Relaxed structures: Fd-3m Mg2GeO4(110) on Fd-3m MgRh2O4(110)

1 cell of Mg2GeO4(110) on 1 of MgRh2O4(110), with [1-10] along [1-10]; the film is strained by +3.7% and +3.7% in the plane and −1.6% along its normal. The learned potential PET-MAD placed the film on the substrate, for up to three pairs of terminations. DFT then relaxed up to 6 Å on each side of the interface, with the rest of the substrate held and the rest of the film rigid, and the same atoms of each slab alone.

The interface (14 Ge, 44 Mg, 120 O and 32 Rh atoms), relaxed in r2SCAN+rVV10:
210
Lattice="6.029 0 0 0 8.5263 0 0 0 57.6" pbc="T T F"
Rh 0.003 7.393 6.608
O 0.002 5.469 6.814
O 3.014 5.516 6.926
Rh 1.536 5.332 8.121
Rh 4.494 5.333 8.12
O 1.345 7.441 8.132
O 4.685 7.441 8.13
O 1.628 3.357 8.274
O 4.403 3.358 8.273
Mg 3.015 8.341 8.435
Mg 0.001 2.532 8.69
O 3.015 5.268 9.575
O 0.004 5.391 9.571
Rh 3.015 3.227 9.687
Rh 0.001 7.447 9.675
O 6.028 0.964 9.827
O 3.015 1.161 9.818
Rh 1.507 1.061 11.218
Rh 4.521 1.063 11.218
O 1.595 3.109 11.211
O 4.434 3.109 11.214
Mg 0.001 4.308 11.229
Mg 3.013 6.361 11.221
O 1.388 7.527 11.187
O 4.642 7.527 11.186
O 0 0.984 12.601
O 3.015 1.147 12.601
Rh 3.015 3.197 12.717
Rh 0 7.46 12.717
O 3.015 5.247 12.832
O 0 5.41 12.832
Mg 3.015 0 14.224
Mg 0 2.132 14.224
O 1.623 3.279 14.224
O 4.407 3.279 14.224
Rh 1.507 5.329 14.224
Rh 4.522 5.329 14.224
O 1.392 7.379 14.224
O 4.637 7.379 14.224
O 3.015 5.247 15.616
O 0 5.41 15.616
Rh 3.015 3.197 15.731
Rh 0 7.46 15.731
O 0 0.984 15.846
O 3.015 1.147 15.846
Rh 1.507 1.066 17.238
Rh 4.522 1.066 17.238
O 1.623 3.116 17.238
O 4.407 3.116 17.238
Mg 0 4.263 17.238
Mg 3.015 6.395 17.238
O 1.392 7.542 17.238
O 4.637 7.542 17.238
O 0 0.984 18.631
O 3.015 1.147 18.631
Rh 3.015 3.197 18.746
Rh 0 7.46 18.746
O 3.015 5.247 18.861
O 0 5.41 18.861
Mg 3.015 0 20.253
Mg 0 2.132 20.253
O 1.623 3.279 20.253
O 4.407 3.279 20.253
Rh 1.507 5.329 20.253
Rh 4.522 5.329 20.253
O 1.392 7.379 20.253
O 4.637 7.379 20.253
O 3.015 5.247 21.645
O 0 5.41 21.645
Rh 3.015 3.197 21.76
Rh 0 7.46 21.76
O 0 0.984 21.875
O 3.015 1.147 21.875
Rh 1.507 1.066 23.268
Rh 4.522 1.066 23.268
O 1.623 3.116 23.268
O 4.407 3.116 23.268
Mg 0 4.263 23.268
Mg 3.015 6.395 23.268
O 1.392 7.542 23.268
O 4.637 7.542 23.268
O 0 0.984 24.66
O 3.015 1.147 24.66
Rh 3.015 3.197 24.775
Rh 0 7.46 24.775
O 3.015 5.247 24.89
O 0 5.41 24.89
Mg 3.014 0.011 26.3
Mg -0.001 2.123 26.284
O 1.624 3.275 26.29
O 4.404 3.274 26.291
Rh 1.508 5.333 26.269
Rh 4.52 5.333 26.269
O 1.398 7.381 26.271
O 4.63 7.381 26.27
O 3.014 5.24 27.642
O -0.001 5.437 27.643
Rh 3.013 3.208 27.802
Rh 6.027 7.476 27.789
O 6.027 0.997 27.97
O 3.012 1.172 27.96
Mg 6.027 4.244 29.208
Mg 3.012 6.49 29.168
Rh 1.499 1.077 29.342
Rh 4.525 1.076 29.342
O 1.642 3.148 29.321
O 4.382 3.148 29.322
O 1.392 7.577 29.252
O 4.633 7.576 29.251
Mg 6.026 7.257 30.729
O 6.026 0.887 30.803
O 3.012 1.329 30.789
Rh 3.012 3.383 30.807
O 6.026 5.249 30.848
O 3.011 5.464 30.833
Mg 1.49 1.074 32.247
Mg 4.532 1.074 32.247
O 1.54 7.488 32.24
O 4.483 7.488 32.239
O 1.472 3.228 32.262
O 4.55 3.228 32.263
Ge 6.026 4.287 32.284
Ge 3.011 6.459 32.294
Mg 6.025 7.501 33.648
O 3.011 1.091 33.673
O 6.026 1.108 33.681
Mg 3.011 3.207 33.662
O 3.011 5.333 33.692
O 6.026 5.375 33.7
Ge 3.011 0.013 35.106
Ge 6.025 2.18 35.114
O 1.477 3.213 35.102
O 4.545 3.213 35.102
Mg 1.506 5.361 35.109
Mg 4.516 5.361 35.11
O 1.53 7.506 35.101
O 4.492 7.506 35.101
O 3.011 1.081 36.55
O 6.025 1.109 36.549
Mg 3.01 3.227 36.534
O 6.027 5.345 36.522
O 3.01 5.373 36.52
Mg 6.026 7.49 36.536
Mg 1.504 1.095 37.964
Mg 4.518 1.096 37.965
O 1.492 3.254 37.964
O 4.53 3.256 37.964
Ge 6.026 4.277 37.965
Ge 3.011 6.44 37.964
O 1.515 7.461 37.965
O 4.506 7.462 37.965
O 3.012 1.081 39.381
O 6.025 1.11 39.38
Mg 3.011 3.227 39.395
O 6.026 5.344 39.409
O 3.011 5.372 39.408
Mg 6.025 7.49 39.394
Ge 3.012 0.014 40.824
Ge 6.025 2.177 40.824
O 1.492 3.199 40.824
O 4.53 3.198 40.824
Mg 1.504 5.36 40.824
Mg 4.519 5.358 40.824
O 1.515 7.52 40.824
O 4.506 7.517 40.823
O 6.027 5.345 42.24
O 3.01 5.373 42.239
O 3.011 1.081 42.268
O 6.025 1.109 42.267
Mg 3.01 3.227 42.253
Mg 6.026 7.49 42.254
Mg 1.504 1.095 43.683
Mg 4.518 1.096 43.683
O 1.492 3.254 43.682
O 4.53 3.256 43.683
Ge 6.026 4.277 43.683
Ge 3.011 6.44 43.683
O 1.515 7.461 43.683
O 4.506 7.462 43.683
O 3.012 1.081 45.099
O 6.025 1.11 45.098
Mg 3.011 3.227 45.113
O 6.026 5.344 45.127
O 3.011 5.372 45.126
Mg 6.025 7.49 45.112
Ge 6.025 2.244 46.48
O 4.538 3.242 46.535
O 4.488 7.475 46.541
Ge 3.002 8.483 46.481
O 1.492 3.249 46.55
Mg 4.527 5.346 46.567
Mg 1.499 5.36 46.569
O 1.518 7.466 46.556
O 6.016 1.042 47.818
O 2.963 1.096 47.859
O 6.026 5.319 47.999
O 3.045 5.454 48.082
Mg 6.024 7.396 48.09
Mg 2.937 3.399 48.231
Mg 4.501 1.119 49.001
Mg 1.459 1.119 49.054
O 1.327 3.034 49.393
O 4.535 3.009 49.352
Ge 5.927 4.105 49.416
O 4.505 7.73 49.413
Ge 3.13 6.623 49.479
O 1.513 7.694 49.505
O 5.755 5.109 50.777
O 2.795 5.947 51.005
Mg 0.975 6.429 51.005

The strained slab of Fd-3m Mg2GeO4(110) alone (14 Ge, 28 Mg and 56 O atoms), relaxed in r2SCAN+rVV10:
98
Lattice="6.029 0 0 0 8.5263 0 0 0 33.6" pbc="T T F"
O 3.223 5.947 6.619
Mg 5.05 6.435 6.625
O 0.262 5.1 6.836
Ge 2.887 6.619 8.148
O 4.506 7.699 8.13
O 4.689 3.039 8.232
Ge 0.093 4.109 8.211
O 1.516 7.732 8.21
O 1.486 3.012 8.273
Mg 1.519 1.123 8.627
Mg 4.559 1.123 8.573
Mg 3.082 3.401 9.399
O 2.977 5.455 9.545
Mg 6.027 7.406 9.546
O 6.026 5.326 9.621
O 0.004 1.049 9.809
O 3.056 1.099 9.769
Ge 6.025 2.248 11.149
O 1.483 3.245 11.087
O 4.531 3.252 11.072
Mg 1.495 5.351 11.063
Mg 4.523 5.363 11.059
O 1.534 7.481 11.081
O 4.504 7.471 11.067
Ge 3.021 8.486 11.149
O 3.011 1.085 12.529
O 6.025 1.113 12.528
Mg 3.01 3.231 12.513
O 6.026 5.348 12.501
O 3.01 5.377 12.499
Mg 6.025 7.494 12.515
Mg 1.504 1.098 13.943
Mg 4.518 1.1 13.944
O 1.492 3.258 13.943
O 4.53 3.26 13.943
Ge 6.026 4.28 13.944
Ge 3.011 6.444 13.943
O 1.515 7.465 13.944
O 4.506 7.466 13.944
O 3.012 1.085 15.36
O 6.024 1.114 15.359
Mg 3.011 3.231 15.374
O 6.026 5.348 15.388
O 3.01 5.376 15.387
Mg 6.024 7.494 15.373
Ge 3.011 0.017 16.803
Ge 6.025 2.18 16.802
O 1.492 3.203 16.803
O 4.53 3.202 16.803
Mg 1.503 5.363 16.803
Mg 4.518 5.361 16.802
O 1.515 7.523 16.802
O 4.506 7.521 16.802
O 3.011 1.085 18.247
O 6.025 1.113 18.246
Mg 3.01 3.231 18.232
O 6.026 5.348 18.219
O 3.01 5.377 18.218
Mg 6.025 7.494 18.233
Mg 1.504 1.098 19.662
Mg 4.518 1.1 19.662
O 1.492 3.258 19.661
O 4.53 3.26 19.662
Ge 6.026 4.28 19.662
Ge 3.011 6.444 19.662
O 1.515 7.465 19.662
O 4.506 7.466 19.662
O 3.012 1.085 21.078
O 6.024 1.114 21.077
Mg 3.011 3.231 21.092
O 6.026 5.348 21.106
O 3.01 5.376 21.105
Mg 6.024 7.494 21.091
Ge 6.025 2.247 22.459
O 4.537 3.246 22.514
O 1.492 3.252 22.529
Mg 4.526 5.35 22.546
Mg 1.499 5.363 22.548
O 1.518 7.47 22.535
O 4.488 7.479 22.52
Ge 3.001 8.487 22.46
O 6.016 1.046 23.797
O 2.963 1.1 23.838
O 6.025 5.322 23.978
O 3.045 5.458 24.061
Mg 6.024 7.399 24.069
Mg 2.937 3.402 24.209
Mg 1.458 1.123 25.033
Mg 4.501 1.123 24.98
O 4.535 3.013 25.331
O 1.327 3.037 25.372
Ge 5.926 4.109 25.395
O 4.504 7.733 25.392
Ge 3.13 6.627 25.458
O 1.512 7.698 25.484
O 5.754 5.112 26.755
O 2.794 5.951 26.984
Mg 0.975 6.432 26.984

The interface (14 Ge, 44 Mg, 120 O and 32 Rh atoms), relaxed in r2SCAN+rVV10:
210
Lattice="6.029 0 0 0 8.5263 0 0 0 57.6" pbc="T T F"
O 6.022 0.956 6.739
Rh 0.001 7.638 6.878
O 0.003 5.523 7.038
Mg 0.002 2.231 8.204
Rh 1.536 5.314 8.301
Rh 4.498 5.313 8.304
O 1.402 7.39 8.256
O 4.629 7.39 8.257
O 1.585 3.36 8.42
O 4.449 3.36 8.422
Mg 3.016 8.474 8.428
O 3.017 5.232 9.716
O 6.028 5.468 9.712
Rh 3.016 3.202 9.779
Rh 0.002 7.478 9.798
O 6.028 0.999 9.898
O 3.015 1.159 9.909
Rh 1.502 1.075 11.299
Rh 4.527 1.077 11.299
O 1.616 3.11 11.321
O 4.412 3.109 11.324
Mg 0 4.237 11.282
Mg 3.015 6.383 11.319
O 1.387 7.545 11.283
O 4.644 7.545 11.283
O 0 0.984 12.691
O 3.015 1.147 12.691
Rh 3.015 3.197 12.806
Rh 0 7.46 12.806
O 3.015 5.247 12.922
O 0 5.41 12.922
Mg 3.015 0 14.314
Mg 0 2.132 14.314
O 1.623 3.279 14.314
O 4.407 3.279 14.314
Rh 1.507 5.329 14.314
Rh 4.522 5.329 14.314
O 1.392 7.379 14.314
O 4.637 7.379 14.314
O 3.015 5.247 15.706
O 0 5.41 15.706
Rh 3.015 3.197 15.821
Rh 0 7.46 15.821
O 0 0.984 15.936
O 3.015 1.147 15.936
Rh 1.507 1.066 17.328
Rh 4.522 1.066 17.328
O 1.623 3.116 17.328
O 4.407 3.116 17.328
Mg 0 4.263 17.328
Mg 3.015 6.395 17.328
O 1.392 7.542 17.328
O 4.637 7.542 17.328
O 0 0.984 18.72
O 3.015 1.147 18.72
Rh 3.015 3.197 18.835
Rh 0 7.46 18.835
O 3.015 5.247 18.951
O 0 5.41 18.951
Mg 3.015 0 20.343
Mg 0 2.132 20.343
O 1.623 3.279 20.343
O 4.407 3.279 20.343
Rh 1.507 5.329 20.343
Rh 4.522 5.329 20.343
O 1.392 7.379 20.343
O 4.637 7.379 20.343
O 3.015 5.247 21.735
O 0 5.41 21.735
Rh 3.015 3.197 21.85
Rh 0 7.46 21.85
O 0 0.984 21.965
O 3.015 1.147 21.965
Rh 1.507 1.066 23.357
Rh 4.522 1.066 23.357
O 1.623 3.116 23.357
O 4.407 3.116 23.357
Mg 0 4.263 23.357
Mg 3.015 6.395 23.357
O 1.392 7.542 23.357
O 4.637 7.542 23.357
O 0 0.984 24.749
O 3.015 1.147 24.749
Rh 3.015 3.197 24.864
Rh 0 7.46 24.864
O 3.015 5.247 24.98
O 0 5.41 24.98
Mg 3.014 0.011 26.389
Mg 6.028 2.123 26.374
O 1.624 3.275 26.379
O 4.404 3.274 26.381
Rh 1.508 5.333 26.358
Rh 4.52 5.333 26.358
O 1.398 7.381 26.361
O 4.63 7.381 26.359
O 3.014 5.24 27.731
O -0.001 5.437 27.733
Rh 3.013 3.208 27.892
Rh 6.027 7.476 27.878
O 3.012 1.172 28.05
O 6.026 0.997 28.059
Mg 6.026 4.244 29.297
Mg 3.012 6.49 29.258
O 1.391 7.577 29.342
O 4.632 7.576 29.341
Rh 1.498 1.077 29.432
Rh 4.525 1.076 29.432
O 1.642 3.148 29.41
O 4.382 3.148 29.412
Mg 6.026 7.257 30.818
O 6.026 0.887 30.892
O 3.011 1.329 30.878
Rh 3.011 3.383 30.896
O 6.025 5.249 30.937
O 3.01 5.465 30.923
Mg 1.49 1.074 32.336
Mg 4.532 1.074 32.336
O 1.539 7.488 32.329
O 4.482 7.488 32.329
O 1.471 3.228 32.351
O 4.55 3.228 32.352
Ge 6.025 4.287 32.373
Ge 3.01 6.459 32.384
Mg 6.025 7.502 33.738
O 3.01 1.091 33.763
O 6.025 1.108 33.77
Mg 3.01 3.207 33.752
O 3.01 5.333 33.781
O 6.025 5.375 33.789
Ge 3.01 0.013 35.195
Ge 6.024 2.181 35.203
O 1.476 3.213 35.191
O 4.544 3.213 35.191
Mg 1.505 5.361 35.199
Mg 4.515 5.361 35.199
O 1.529 7.506 35.19
O 4.491 7.506 35.19
O 3.011 1.081 36.639
O 6.024 1.109 36.638
Mg 3.009 3.227 36.623
O 6.026 5.345 36.61
O 3.009 5.373 36.609
Mg 6.025 7.49 36.625
Mg 1.503 1.095 38.053
Mg 4.517 1.097 38.053
O 1.491 3.254 38.053
O 4.529 3.256 38.053
Ge 6.026 4.277 38.054
Ge 3.01 6.44 38.053
O 1.515 7.461 38.054
O 4.505 7.462 38.054
O 3.011 1.081 39.469
O 6.024 1.11 39.468
Mg 3.01 3.227 39.484
O 6.025 5.344 39.498
O 3.01 5.372 39.497
Mg 6.024 7.49 39.482
Ge 3.011 0.014 40.913
Ge 6.025 2.177 40.912
O 1.491 3.199 40.913
O 4.529 3.198 40.913
Mg 1.503 5.36 40.913
Mg 4.518 5.358 40.912
O 1.515 7.52 40.912
O 4.506 7.517 40.912
Mg 3.009 3.227 42.342
O 6.026 5.345 42.329
O 3.009 5.373 42.328
Mg 6.025 7.49 42.343
O 3.011 1.081 42.357
O 6.024 1.109 42.356
Mg 1.503 1.095 43.772
Mg 4.517 1.097 43.772
O 1.491 3.254 43.771
O 4.529 3.256 43.771
Ge 6.026 4.277 43.772
Ge 3.01 6.44 43.772
O 1.515 7.461 43.772
O 4.505 7.462 43.772
O 3.011 1.081 45.188
O 6.024 1.11 45.187
Mg 3.01 3.227 45.202
O 6.025 5.344 45.216
O 3.01 5.372 45.215
Mg 6.024 7.49 45.201
Ge 6.024 2.204 46.615
O 1.492 3.203 46.614
O 4.527 3.204 46.615
Mg 1.464 5.288 46.617
Mg 4.556 5.287 46.617
Ge 3.009 0.076 46.653
O 1.572 7.502 46.685
O 4.445 7.501 46.686
O 6.024 1.062 47.97
O 3.01 5.3 48.015
O 6.024 5.41 48.036
Mg 6.023 7.515 48.054
O 3.01 1.06 48.18
Mg 3.011 3.233 48.257
Ge 3.015 6.678 49.039
O 1.412 3.205 49.445
O 4.606 3.207 49.448
Mg 1.337 1.222 49.498
Mg 4.688 1.223 49.503
Ge 6.025 4.269 49.54
O 1.577 7.466 49.521
O 4.449 7.47 49.522
O 0 0.61 50.752
Mg 0 7.236 50.848
O 6.024 5.347 50.873

The strained slab of Fd-3m Mg2GeO4(110) alone (14 Ge, 28 Mg and 56 O atoms), relaxed in r2SCAN+rVV10:
98
Lattice="6.029 0 0 0 8.5263 0 0 0 33.6" pbc="T T F"
O 6.024 5.347 6.831
Mg 6.025 7.241 6.851
O 6.025 0.62 6.963
Mg 1.334 1.232 8.206
Mg 4.686 1.232 8.205
Ge 6.024 4.278 8.172
O 1.578 7.462 8.194
O 4.443 7.462 8.193
O 1.415 3.216 8.267
O 4.605 3.215 8.267
Ge 3.011 6.67 8.67
O 3.01 1.066 9.54
Mg 3.01 3.235 9.462
Mg 6.024 7.516 9.646
O 6.024 1.07 9.738
O 3.01 5.299 9.706
O 6.024 5.412 9.68
O 1.568 7.509 11.034
O 4.451 7.508 11.034
Ge 3.01 0.077 11.061
Ge 6.024 2.207 11.099
O 1.49 3.206 11.099
O 4.529 3.206 11.099
Mg 1.465 5.295 11.096
Mg 4.555 5.294 11.097
O 3.01 1.085 12.526
O 6.024 1.113 12.525
Mg 3.009 3.231 12.51
O 6.025 5.348 12.498
O 3.009 5.377 12.496
Mg 6.024 7.494 12.512
Mg 1.503 1.099 13.94
Mg 4.517 1.1 13.941
O 1.491 3.258 13.94
O 4.528 3.26 13.94
Ge 6.025 4.281 13.941
Ge 3.01 6.444 13.94
O 1.514 7.465 13.941
O 4.505 7.466 13.941
O 3.011 1.085 15.357
O 6.023 1.114 15.356
Mg 3.01 3.231 15.371
O 6.024 5.348 15.385
O 3.009 5.376 15.384
Mg 6.023 7.494 15.37
Ge 3.01 0.018 16.8
Ge 6.024 2.181 16.8
O 1.49 3.203 16.8
O 4.529 3.202 16.8
Mg 1.502 5.364 16.8
Mg 4.517 5.362 16.799
O 1.514 7.524 16.799
O 4.505 7.521 16.799
O 3.01 1.085 18.244
O 6.024 1.113 18.243
Mg 3.009 3.231 18.229
O 6.025 5.348 18.216
O 3.009 5.377 18.215
Mg 6.024 7.494 18.23
Mg 1.503 1.099 19.659
Mg 4.517 1.1 19.659
O 1.491 3.258 19.658
O 4.528 3.26 19.659
Ge 6.025 4.281 19.659
Ge 3.01 6.444 19.659
O 1.514 7.465 19.659
O 4.505 7.466 19.659
O 3.011 1.085 21.075
O 6.023 1.114 21.074
Mg 3.01 3.231 21.089
O 6.024 5.348 21.103
O 3.009 5.376 21.102
Mg 6.023 7.494 21.088
Ge 3.008 0.08 22.54
Ge 6.023 2.208 22.502
O 1.492 3.207 22.501
O 4.527 3.208 22.502
Mg 1.463 5.292 22.505
Mg 4.556 5.291 22.504
O 1.572 7.506 22.572
O 4.445 7.504 22.573
O 6.023 1.066 23.857
O 3.01 5.304 23.902
O 6.024 5.414 23.923
Mg 6.023 7.519 23.941
O 3.009 1.064 24.067
Mg 3.01 3.237 24.144
Ge 3.014 6.682 24.927
O 1.412 3.209 25.332
O 4.605 3.211 25.335
Mg 1.336 1.225 25.385
Mg 4.687 1.227 25.39
Ge 6.024 4.273 25.427
O 1.577 7.47 25.408
O 4.448 7.474 25.409
O 6.028 0.614 26.639
Mg 6.028 7.24 26.735
O 6.023 5.351 26.76

The interface (14 Ge, 44 Mg, 120 O and 32 Rh atoms), relaxed in r2SCAN+rVV10:
210
Lattice="6.029 0 0 0 8.5263 0 0 0 57.6" pbc="T T F"
O 1.405 7.578 6.704
O 4.629 7.42 6.764
Rh 1.768 1.017 7.011
Mg 2.994 6.563 6.982
O 0.165 0.943 8.039
Rh 5.981 7.467 8.051
O 3.167 1.15 8.221
Rh 3 3.043 8.189
O 3.002 5.127 8.274
O 6.022 5.461 8.332
Mg 0.037 2.117 9.595
O 1.674 3.272 9.642
Rh 1.499 5.314 9.646
Rh 4.535 5.308 9.648
O 1.386 7.354 9.631
O 4.633 7.352 9.631
O 4.504 3.297 9.745
Mg 3.024 8.451 9.747
O 0 5.427 11.048
O 3.018 5.229 11.069
Rh 0 7.463 11.135
Rh 3.033 3.196 11.156
O 0.002 0.99 11.265
O 3.018 1.144 11.291
Rh 1.507 1.066 12.657
Rh 4.522 1.066 12.657
O 1.623 3.116 12.657
O 4.407 3.116 12.657
Mg 0 4.263 12.657
Mg 3.015 6.395 12.657
O 1.392 7.542 12.657
O 4.637 7.542 12.657
O 0 0.984 14.049
O 3.015 1.147 14.049
Rh 3.015 3.197 14.165
Rh 0 7.46 14.165
O 3.015 5.247 14.28
O 0 5.41 14.28
Mg 3.015 0 15.672
Mg 0 2.132 15.672
O 1.623 3.279 15.672
O 4.407 3.279 15.672
Rh 1.507 5.329 15.672
Rh 4.522 5.329 15.672
O 1.392 7.379 15.672
O 4.637 7.379 15.672
O 3.015 5.247 17.064
O 0 5.41 17.064
Rh 3.015 3.197 17.179
Rh 0 7.46 17.179
O 0 0.984 17.294
O 3.015 1.147 17.294
Rh 1.507 1.066 18.686
Rh 4.522 1.066 18.686
O 1.623 3.116 18.686
O 4.407 3.116 18.686
Mg 0 4.263 18.686
Mg 3.015 6.395 18.686
O 1.392 7.542 18.686
O 4.637 7.542 18.686
O 0 0.984 20.078
O 3.015 1.147 20.079
Rh 3.015 3.197 20.194
Rh 0 7.46 20.194
O 3.015 5.247 20.309
O 0 5.41 20.309
Mg 3.015 0 21.701
Mg 0 2.132 21.701
O 1.623 3.279 21.701
O 4.407 3.279 21.701
Rh 1.507 5.329 21.701
Rh 4.522 5.329 21.701
O 1.392 7.379 21.701
O 4.637 7.379 21.701
O 3.015 5.247 23.093
O 0 5.41 23.093
Rh 3.015 3.197 23.208
Rh 0 7.46 23.208
O 0 0.984 23.323
O 3.015 1.147 23.323
Rh 1.507 1.066 24.715
Rh 4.522 1.066 24.715
O 1.623 3.116 24.715
O 4.407 3.116 24.715
Mg 0 4.263 24.715
Mg 3.015 6.395 24.715
O 1.392 7.542 24.715
O 4.637 7.542 24.715
O 0.005 0.949 26.026
O 3.011 1.154 26.123
Rh 3.015 3.208 26.248
Rh 6.027 7.471 26.215
O 3.042 5.247 26.343
O 6.001 5.434 26.33
Mg 5.971 2.002 27.559
Rh 1.516 5.417 27.698
O 4.673 7.441 27.739
O 1.391 7.467 27.709
O 1.514 3.318 27.819
O 4.462 3.324 27.808
Rh 4.518 5.416 27.754
Mg 3.032 0.062 27.893
O 2.97 5.353 29.081
O 0.062 5.553 29.117
O 5.908 1.169 29.297
Rh 2.992 3.295 29.297
Rh 0.028 7.649 29.261
O 3.088 1.31 29.369
Mg 0.028 3.581 29.548
Rh 4.51 1.163 30.721
O 4.512 3.21 30.732
Mg 1.747 5.76 30.672
O 4.595 7.631 30.691
O 1.469 7.715 30.72
O 1.55 3.676 30.78
Ge 1.517 0.257 32.112
O 0.049 5.548 32.115
O 3.151 5.592 32.138
O 0.065 1.32 32.17
O 2.992 1.286 32.183
Mg 3.049 3.439 32.18
Ge 4.632 6.596 32.159
Mg 0.07 3.434 32.268
Mg 4.558 1.301 33.559
O 1.574 3.437 33.619
O 4.563 3.437 33.601
Mg 1.575 5.58 33.552
O 1.556 7.693 33.557
O 4.589 7.713 33.566
O 0.08 1.318 35.005
O 3.046 1.31 35.012
Ge 1.565 2.34 35.03
Ge 4.572 4.531 35.021
O 0.027 5.559 34.995
O 3.093 5.564 35.003
Mg 0.059 7.706 35.001
Mg 3.068 7.702 34.994
Mg 4.576 1.307 36.437
Mg 1.562 5.571 36.438
O 1.563 7.716 36.424
O 4.576 7.688 36.423
O 1.561 3.425 36.452
O 4.577 3.454 36.452
Ge 1.563 0.258 37.868
O 0.066 1.278 37.867
O 3.058 1.28 37.867
Mg 0.055 3.438 37.867
Mg 3.07 3.44 37.867
O 0.043 5.599 37.868
O 3.081 5.599 37.868
Ge 4.576 6.621 37.867
Mg 4.577 1.307 39.298
O 1.561 3.424 39.282
O 4.577 3.453 39.283
Mg 1.561 5.57 39.296
O 1.562 7.717 39.311
O 4.576 7.688 39.311
O 0.066 1.336 40.727
O 3.057 1.335 40.727
Ge 1.562 2.358 40.726
Ge 4.577 4.521 40.727
O 0.043 5.543 40.726
O 3.081 5.541 40.726
Mg 0.055 7.703 40.726
Mg 3.069 7.701 40.726
O 1.563 7.716 42.142
O 4.576 7.688 42.141
Mg 4.576 1.307 42.155
O 1.561 3.425 42.17
O 4.577 3.454 42.171
Mg 1.562 5.571 42.157
Ge 1.563 0.258 43.586
O 0.066 1.278 43.585
O 3.058 1.28 43.585
Mg 0.055 3.438 43.585
Mg 3.07 3.44 43.585
O 0.043 5.599 43.586
O 3.081 5.599 43.586
Ge 4.576 6.621 43.585
Mg 4.577 1.307 45.016
O 1.561 3.424 45.001
O 4.577 3.453 45.002
Mg 1.561 5.57 45.014
O 1.562 7.717 45.03
O 4.576 7.688 45.029
O 0.074 1.292 46.438
Ge 1.561 2.291 46.382
Ge 4.567 4.577 46.383
O 0.025 5.585 46.444
O 3.057 1.286 46.453
O 3.083 5.594 46.459
Mg 0.063 7.715 46.47
Mg 3.065 7.701 46.472
O 1.553 3.493 47.721
O 4.529 3.438 47.762
O 1.562 7.742 47.902
Mg 1.56 5.665 47.992
O 4.61 7.607 47.985
Mg 4.502 1.136 48.133
Mg 0.037 3.415 48.904
Mg 3.024 3.415 48.957
Ge 1.463 0.429 49.318
O 0.071 1.525 49.255
O 2.893 1.501 49.295
O 0.041 5.331 49.316
O 3.078 5.366 49.407
Ge 4.695 6.438 49.381
O 1.291 7.952 50.679
Mg 2.54 6.632 50.907
O 4.36 7.114 50.908
